Relaxed structures from a DFT study of the etch step *NH + HBr(g) → Br (on 1 Si) + *NH-H (HBr splitting its H-Br bond; once the site has reacted with 1 HBr) on bare β-Si3N4(10-10)

They can include metastable forms, forms that only their symmetry keeps from distorting, and reference structures, such as a clean host or a free molecule. Many lattices were held, and may come from another functional. Learned potentials proposed many of the starting structures, and made any amorphous part.

A slab (2 Br, 14 H, 48 N and 36 Si atoms), relaxed in r2SCAN+rVV10 with the first 48 atoms held:
100
Lattice="11.5584 0 0 -1.5723 11.451 0 0 0 22.5" pbc="T T F"
H 10.957 0.417 6
H 8.768 2.325 6
H 6.58 4.234 6
H 4.391 6.142 6
H 2.203 8.051 6
H 0.014 9.96 6
H 4.838 0.961 7.159
H 2.649 2.869 7.159
H 0.461 4.778 7.159
H 9.831 6.686 7.159
H 7.642 8.595 7.159
H 5.454 10.504 7.159
Si 10.872 0.317 7.477
Si 8.683 2.225 7.477
Si 6.495 4.134 7.477
Si 4.306 6.042 7.477
Si 2.118 7.951 7.477
Si -0.071 9.859 7.477
N 5.232 0.477 7.955
N 9.247 0.663 7.975
N 3.044 2.386 7.955
N 7.058 2.571 7.975
N 0.855 4.294 7.955
N 4.87 4.48 7.975
N 10.225 6.203 7.955
N 2.681 6.388 7.975
N 8.037 8.111 7.955
N 0.493 8.297 7.975
N 5.848 10.02 7.955
N 9.863 10.205 7.975
N 0.355 1.511 8.179
N 9.725 3.42 8.179
N 7.536 5.328 8.179
N 5.348 7.237 8.179
N 3.159 9.145 8.179
N 0.971 11.054 8.179
Si 1.998 1.187 8.629
Si -0.191 3.095 8.629
Si 9.18 5.003 8.629
Si 6.991 6.912 8.629
Si 4.803 8.82 8.629
Si 2.614 10.729 8.629
Si 6.138 1.516 8.997
Si 3.95 3.425 8.997
Si 1.761 5.333 8.997
Si -0.427 7.242 8.997
Si 8.943 9.15 8.997
Si 6.754 11.059 8.997
N 7.252 0.577 9.931
N 5.084 2.531 9.917
N 2.91 4.448 9.928
N 0.701 6.343 9.923
N 10.056 8.223 9.93
N 7.853 10.131 9.944
N -0.031 3.23 10.336
N 2.757 10.862 10.342
N 2.071 1.223 10.393
N 7.095 7.019 10.363
N 4.928 8.946 10.381
N 9.13 4.93 10.457
Si 6.151 8.133 11.293
Si 3.903 10.038 11.298
Si 3.374 0.495 11.365
Si 1.14 2.414 11.352
Si 10.601 4.263 11.39
Si 8.347 6.278 11.384
Si 7.422 0.767 11.637
Si 5.159 2.563 11.669
Si 2.915 4.456 11.688
Si 0.732 6.426 11.691
Si 10.173 8.313 11.695
Si 8.006 10.306 11.665
N 6.921 2.411 11.938
Si 8.058 3.648 11.865
N 9.678 9.989 12.043
N 9.056 0.443 12.087
N 4.646 4.223 12.072
N 2.468 6.146 12.069
N 0.302 8.081 12.068
Si -0.783 11.229 12.124
Si 5.723 5.427 12.247
Si 3.52 7.377 12.233
N 0.133 1.281 12.296
N 9.58 3.146 12.306
N 7.34 5.122 12.325
N 5.166 7.013 12.314
N 2.977 8.942 12.338
N 0.807 10.8 12.31
N 4.86 11.013 12.296
N 4.287 1.395 12.371
N 1.988 3.337 12.381
N -0.242 5.328 12.364
N 9.104 7.29 12.391
N 7.013 9.109 12.371
Si 10.088 1.601 12.82
Si 1.301 9.232 12.796
H 7.568 8.52 13.003
H 4.637 11.036 13.283
Br 9.963 1.405 15.014
Br 1.25 9.071 15

A slab (2 Br, 14 H, 48 N and 36 Si atoms), relaxed in r2SCAN+rVV10 with the first 48 atoms held:
100
Lattice="11.5584 0 0 -1.5723 11.451 0 0 0 22.5" pbc="T T F"
H 10.957 0.417 6
H 8.768 2.325 6
H 6.58 4.234 6
H 4.391 6.142 6
H 2.203 8.051 6
H 0.014 9.96 6
H 4.838 0.961 7.159
H 2.649 2.869 7.159
H 0.461 4.778 7.159
H 9.831 6.686 7.159
H 7.642 8.595 7.159
H 5.454 10.504 7.159
Si 10.872 0.317 7.477
Si 8.683 2.225 7.477
Si 6.495 4.134 7.477
Si 4.306 6.042 7.477
Si 2.118 7.951 7.477
Si -0.071 9.859 7.477
N 5.232 0.477 7.955
N 9.247 0.663 7.975
N 3.044 2.386 7.955
N 7.058 2.571 7.975
N 0.855 4.294 7.955
N 4.87 4.48 7.975
N 10.225 6.203 7.955
N 2.681 6.388 7.975
N 8.037 8.111 7.955
N 0.493 8.297 7.975
N 5.848 10.02 7.955
N 9.863 10.205 7.975
N 0.355 1.511 8.179
N 9.725 3.42 8.179
N 7.536 5.328 8.179
N 5.348 7.237 8.179
N 3.159 9.145 8.179
N 0.971 11.054 8.179
Si 1.998 1.187 8.629
Si -0.191 3.095 8.629
Si 9.18 5.003 8.629
Si 6.991 6.912 8.629
Si 4.803 8.82 8.629
Si 2.614 10.729 8.629
Si 6.138 1.516 8.997
Si 3.95 3.425 8.997
Si 1.761 5.333 8.997
Si -0.427 7.242 8.997
Si 8.943 9.15 8.997
Si 6.754 11.059 8.997
N 7.278 0.619 9.929
N 5.081 2.529 9.938
N 2.879 4.418 9.945
N 0.707 6.342 9.932
N 10.057 8.23 9.939
N 7.85 10.123 9.947
N -0.044 3.221 10.348
N 2.745 10.85 10.347
N 2.061 1.225 10.375
N 9.262 5.056 10.378
N 7.067 6.964 10.37
N 4.892 8.893 10.377
Si 3.334 0.436 11.345
Si 1.072 2.333 11.294
Si 8.363 6.219 11.334
Si 6.125 8.11 11.287
Si 10.534 4.277 11.356
Si 3.92 10.048 11.354
Si 7.328 0.616 11.697
Si 5.104 2.505 11.692
Si 2.938 4.493 11.667
Si 0.706 6.388 11.701
Si 10.137 8.266 11.709
Si 7.959 10.269 11.679
N 9.028 0.403 12.099
N 6.814 2.285 12.081
N 4.618 4.192 12.101
N 2.449 6.11 12.09
N 0.256 8.023 12.105
N 9.627 9.935 12.094
Si 7.924 3.486 12.159
Si 5.71 5.408 12.187
Si 3.501 7.362 12.2
Si -0.835 11.156 12.195
N 0.125 1.246 12.308
N 9.525 3.12 12.284
N 7.323 5.048 12.283
N 5.14 6.975 12.299
N 2.911 8.888 12.286
N 0.76 10.749 12.288
N 4.085 1.451 12.386
N 1.993 3.289 12.36
N -0.182 5.212 12.371
N 9.09 7.208 12.392
N 7.021 9.035 12.369
N 4.817 10.932 12.367
Si 10.047 1.558 12.802
Si 1.277 9.183 12.79
H 7.624 8.414 12.928
H 2.565 2.679 12.957
Br 9.97 1.451 15.004
Br 1.22 9.082 14.996

A slab (2 Br, 14 H, 48 N and 36 Si atoms), relaxed in r2SCAN+rVV10 with the first 48 atoms held:
100
Lattice="11.5584 0 0 -1.5723 11.451 0 0 0 22.5" pbc="T T F"
H 10.957 0.417 6
H 8.768 2.325 6
H 6.58 4.234 6
H 4.391 6.142 6
H 2.203 8.051 6
H 0.014 9.96 6
H 4.838 0.961 7.159
H 2.649 2.869 7.159
H 0.461 4.778 7.159
H 9.831 6.686 7.159
H 7.642 8.595 7.159
H 5.454 10.504 7.159
Si 10.872 0.317 7.477
Si 8.683 2.225 7.477
Si 6.495 4.134 7.477
Si 4.306 6.042 7.477
Si 2.118 7.951 7.477
Si -0.071 9.859 7.477
N 5.232 0.477 7.955
N 9.247 0.663 7.975
N 3.044 2.386 7.955
N 7.058 2.571 7.975
N 0.855 4.294 7.955
N 4.87 4.48 7.975
N 10.225 6.203 7.955
N 2.681 6.388 7.975
N 8.037 8.111 7.955
N 0.493 8.297 7.975
N 5.848 10.02 7.955
N 9.863 10.205 7.975
N 0.355 1.511 8.179
N 9.725 3.42 8.179
N 7.536 5.328 8.179
N 5.348 7.237 8.179
N 3.159 9.145 8.179
N 0.971 11.054 8.179
Si 1.998 1.187 8.629
Si -0.191 3.095 8.629
Si 9.18 5.003 8.629
Si 6.991 6.912 8.629
Si 4.803 8.82 8.629
Si 2.614 10.729 8.629
Si 6.138 1.516 8.997
Si 3.95 3.425 8.997
Si 1.761 5.333 8.997
Si -0.427 7.242 8.997
Si 8.943 9.15 8.997
Si 6.754 11.059 8.997
N 7.287 0.623 9.9
N 5.075 2.529 9.907
N 2.9 4.432 9.922
N 0.695 6.335 9.921
N 10.057 8.217 9.913
N 7.85 10.128 9.919
N -0.034 3.241 10.349
N 2.797 10.884 10.345
N 7.109 7.032 10.37
N 4.923 8.932 10.387
N 1.95 1.103 10.474
N 9.142 4.945 10.465
Si 6.173 8.177 11.3
Si 3.445 0.473 11.411
Si 1.15 2.478 11.395
Si 10.623 4.323 11.389
Si 8.373 6.322 11.39
Si 3.978 10.107 11.371
Si 7.359 0.717 11.637
Si 8.054 10.315 11.619
Si 5.188 2.6 11.655
Si 2.956 4.502 11.679
Si 0.766 6.462 11.687
Si 10.217 8.373 11.663
Si 8.06 3.682 11.836
Si -0.66 11.332 11.836
N 6.946 2.433 11.904
N 9.76 10.082 11.896
N 9.073 0.456 12.013
N 4.687 4.271 12.036
N 2.506 6.182 12.033
N 0.333 8.115 12.042
Si 5.759 5.479 12.238
Si 3.555 7.429 12.192
N 9.594 3.2 12.334
N 7.377 5.159 12.343
N 5.2 7.055 12.337
N 2.983 8.964 12.332
N 0.852 10.82 12.328
N 0.174 1.323 12.35
N 4.27 1.483 12.372
N 2.024 3.395 12.392
N -0.208 5.362 12.377
N 9.153 7.343 12.377
N 7.103 9.119 12.367
N 4.912 11.008 12.362
Si 10.112 1.629 12.532
Si 1.331 9.257 12.802
H 7.714 8.482 12.904
H 8.44 0.45 14.668
Br 1.233 9.035 15.005
Br 9.595 1.211 15.069

A slab (2 Br, 14 H, 48 N and 36 Si atoms), relaxed in r2SCAN+rVV10 with the first 48 atoms held:
100
Lattice="11.5584 0 0 -1.5723 11.451 0 0 0 22.5" pbc="T T F"
H 10.957 0.417 6
H 8.768 2.325 6
H 6.58 4.234 6
H 4.391 6.142 6
H 2.203 8.051 6
H 0.014 9.96 6
H 4.838 0.961 7.159
H 2.649 2.869 7.159
H 0.461 4.778 7.159
H 9.831 6.686 7.159
H 7.642 8.595 7.159
H 5.454 10.504 7.159
Si 10.872 0.317 7.477
Si 8.683 2.225 7.477
Si 6.495 4.134 7.477
Si 4.306 6.042 7.477
Si 2.118 7.951 7.477
Si -0.071 9.859 7.477
N 5.232 0.477 7.955
N 9.247 0.663 7.975
N 3.044 2.386 7.955
N 7.058 2.571 7.975
N 0.855 4.294 7.955
N 4.87 4.48 7.975
N 10.225 6.203 7.955
N 2.681 6.388 7.975
N 8.037 8.111 7.955
N 0.493 8.297 7.975
N 5.848 10.02 7.955
N 9.863 10.205 7.975
N 0.355 1.511 8.179
N 9.725 3.42 8.179
N 7.536 5.328 8.179
N 5.348 7.237 8.179
N 3.159 9.145 8.179
N 0.971 11.054 8.179
Si 1.998 1.187 8.629
Si -0.191 3.095 8.629
Si 9.18 5.003 8.629
Si 6.991 6.912 8.629
Si 4.803 8.82 8.629
Si 2.614 10.729 8.629
Si 6.138 1.516 8.997
Si 3.95 3.425 8.997
Si 1.761 5.333 8.997
Si -0.427 7.242 8.997
Si 8.943 9.15 8.997
Si 6.754 11.059 8.997
N 7.295 0.629 9.906
N 5.072 2.527 9.905
N 2.892 4.423 9.92
N 0.69 6.328 9.922
N 10.062 8.22 9.914
N 7.856 10.139 9.925
N 2.796 10.882 10.341
N -0.053 3.224 10.359
N 7.135 7.06 10.352
N 4.91 8.906 10.392
N 1.961 1.108 10.467
N 9.139 4.948 10.466
Si 6.17 8.144 11.298
Si 3.453 0.473 11.408
Si 1.176 2.484 11.39
Si 10.621 4.348 11.389
Si 8.35 6.326 11.386
Si 3.973 10.099 11.367
Si 8.048 10.3 11.63
Si 7.341 0.717 11.653
Si 5.181 2.612 11.651
Si 2.97 4.508 11.676
Si 0.775 6.465 11.688
Si 10.212 8.363 11.665
Si 8.042 3.698 11.825
Si -0.655 11.315 11.835
N 6.94 2.439 11.902
N 9.757 10.076 11.903
N 9.066 0.45 12.046
N 4.685 4.27 12.041
N 2.516 6.189 12.021
N 0.331 8.113 12.043
Si 3.575 7.434 12.153
N 0.187 1.319 12.335
Si 10.138 1.661 12.288
N 9.584 3.212 12.333
N 7.368 5.166 12.337
N 5.208 7.042 12.348
N 2.98 8.959 12.322
N 0.858 10.817 12.326
N 4.261 1.494 12.368
N 2.022 3.412 12.395
N -0.199 5.367 12.384
N 9.149 7.333 12.379
N 7.084 9.113 12.361
N 4.893 11.004 12.357
Si 5.733 5.443 12.5
Si 1.336 9.251 12.799
H 7.668 8.503 12.946
Br 1.241 9.033 15.004
Br 5.529 5.102 15.084
H 6.629 5.966 15.387

A slab (2 Br, 14 H, 48 N and 36 Si atoms), relaxed in r2SCAN+rVV10 with the first 48 atoms held:
100
Lattice="11.5584 0 0 -1.5723 11.451 0 0 0 22.5" pbc="T T F"
H 10.957 0.417 6
H 8.768 2.325 6
H 6.58 4.234 6
H 4.391 6.142 6
H 2.203 8.051 6
H 0.014 9.96 6
H 4.838 0.961 7.159
H 2.649 2.869 7.159
H 0.461 4.778 7.159
H 9.831 6.686 7.159
H 7.642 8.595 7.159
H 5.454 10.504 7.159
Si 10.872 0.317 7.477
Si 8.683 2.225 7.477
Si 6.495 4.134 7.477
Si 4.306 6.042 7.477
Si 2.118 7.951 7.477
Si -0.071 9.859 7.477
N 5.232 0.477 7.955
N 9.247 0.663 7.975
N 3.044 2.386 7.955
N 7.058 2.571 7.975
N 0.855 4.294 7.955
N 4.87 4.48 7.975
N 10.225 6.203 7.955
N 2.681 6.388 7.975
N 8.037 8.111 7.955
N 0.493 8.297 7.975
N 5.848 10.02 7.955
N 9.863 10.205 7.975
N 0.355 1.511 8.179
N 9.725 3.42 8.179
N 7.536 5.328 8.179
N 5.348 7.237 8.179
N 3.159 9.145 8.179
N 0.971 11.054 8.179
Si 1.998 1.187 8.629
Si -0.191 3.095 8.629
Si 9.18 5.003 8.629
Si 6.991 6.912 8.629
Si 4.803 8.82 8.629
Si 2.614 10.729 8.629
Si 6.138 1.516 8.997
Si 3.95 3.425 8.997
Si 1.761 5.333 8.997
Si -0.427 7.242 8.997
Si 8.943 9.15 8.997
Si 6.754 11.059 8.997
N 7.288 0.623 9.901
N 5.077 2.531 9.906
N 2.9 4.431 9.922
N 0.695 6.336 9.921
N 10.057 8.217 9.913
N 7.851 10.129 9.92
N -0.034 3.242 10.348
N 2.797 10.884 10.344
N 7.109 7.032 10.37
N 4.923 8.932 10.386
N 1.951 1.103 10.471
N 9.141 4.943 10.466
Si 6.173 8.177 11.301
Si 3.443 0.472 11.408
Si 1.15 2.478 11.393
Si 10.623 4.322 11.39
Si 8.372 6.32 11.39
Si 3.977 10.106 11.37
Si 7.358 0.715 11.64
Si 8.053 10.314 11.62
Si 5.187 2.601 11.654
Si 2.955 4.502 11.679
Si 0.765 6.462 11.686
Si 10.217 8.373 11.663
Si 8.059 3.68 11.838
Si -0.661 11.331 11.834
N 6.945 2.431 11.904
N 9.759 10.081 11.898
N 9.071 0.454 12.021
N 4.687 4.271 12.034
N 2.505 6.182 12.032
N 0.333 8.115 12.04
Si 5.759 5.479 12.237
Si 3.554 7.429 12.191
N 0.174 1.322 12.345
N 9.594 3.198 12.337
N 7.376 5.158 12.343
N 5.199 7.054 12.336
N 2.981 8.963 12.329
N 0.851 10.819 12.324
N 4.26 1.488 12.367
N 2.018 3.398 12.392
N -0.212 5.365 12.376
N 9.152 7.343 12.377
N 7.105 9.116 12.369
N 4.91 11.004 12.362
Si 10.113 1.628 12.533
Si 1.331 9.256 12.801
H 7.727 8.472 12.888
H 8.553 0.346 14.689
Br 1.235 9.039 15.003
Br 9.655 1.186 15.076

A slab (2 Br, 14 H, 48 N and 36 Si atoms), relaxed in r2SCAN+rVV10 with the first 48 atoms held:
100
Lattice="11.5584 0 0 -1.5723 11.451 0 0 0 22.5" pbc="T T F"
H 10.957 0.417 6
H 8.768 2.325 6
H 6.58 4.234 6
H 4.391 6.142 6
H 2.203 8.051 6
H 0.014 9.96 6
H 4.838 0.961 7.159
H 2.649 2.869 7.159
H 0.461 4.778 7.159
H 9.831 6.686 7.159
H 7.642 8.595 7.159
H 5.454 10.504 7.159
Si 10.872 0.317 7.477
Si 8.683 2.225 7.477
Si 6.495 4.134 7.477
Si 4.306 6.042 7.477
Si 2.118 7.951 7.477
Si -0.071 9.859 7.477
N 5.232 0.477 7.955
N 9.247 0.663 7.975
N 3.044 2.386 7.955
N 7.058 2.571 7.975
N 0.855 4.294 7.955
N 4.87 4.48 7.975
N 10.225 6.203 7.955
N 2.681 6.388 7.975
N 8.037 8.111 7.955
N 0.493 8.297 7.975
N 5.848 10.02 7.955
N 9.863 10.205 7.975
N 0.355 1.511 8.179
N 9.725 3.42 8.179
N 7.536 5.328 8.179
N 5.348 7.237 8.179
N 3.159 9.145 8.179
N 0.971 11.054 8.179
Si 1.998 1.187 8.629
Si -0.191 3.095 8.629
Si 9.18 5.003 8.629
Si 6.991 6.912 8.629
Si 4.803 8.82 8.629
Si 2.614 10.729 8.629
Si 6.138 1.516 8.997
Si 3.95 3.425 8.997
Si 1.761 5.333 8.997
Si -0.427 7.242 8.997
Si 8.943 9.15 8.997
Si 6.754 11.059 8.997
N 7.27 0.599 9.924
N 5.074 2.524 9.909
N 2.893 4.424 9.922
N 0.689 6.328 9.916
N 10.062 8.224 9.913
N 7.864 10.149 9.927
N 2.786 10.848 10.348
N -0.052 3.223 10.357
N 7.114 7.047 10.358
N 4.956 8.987 10.363
N 1.983 1.126 10.454
N 9.131 4.941 10.469
Si 6.121 8.134 11.294
Si 3.887 9.958 11.339
Si 3.452 0.478 11.398
Si 1.192 2.495 11.379
Si 10.64 4.363 11.386
Si 8.358 6.345 11.396
Si 7.377 0.773 11.623
Si 8.06 10.286 11.628
Si 5.18 2.624 11.657
Si 2.958 4.557 11.692
Si 0.827 6.482 11.69
Si 10.229 8.36 11.67
Si 8.064 3.718 11.817
Si -0.655 11.315 11.846
N 6.954 2.449 11.902
N 9.761 10.076 11.91
N 4.694 4.276 12.041
N 2.531 6.216 12.041
N 0.351 8.131 12.035
N 9.06 0.449 12.06
N 0.19 1.322 12.321
Si 10.146 1.669 12.288
N 9.596 3.217 12.332
N 7.372 5.169 12.339
Si 5.748 5.498 12.277
N 5.196 7.06 12.321
N 7.032 9.143 12.333
N 0.865 10.833 12.306
N 4.846 11.016 12.299
N 4.325 1.446 12.365
N 2.066 3.39 12.382
N -0.182 5.389 12.365
N 9.15 7.352 12.379
N 3.004 8.942 12.469
Si 3.538 7.335 12.818
Si 1.325 9.272 12.835
H 7.445 8.627 13.108
H 4.573 11.085 13.271
Br 3.673 6.877 14.99
Br 0.947 9.245 15.015
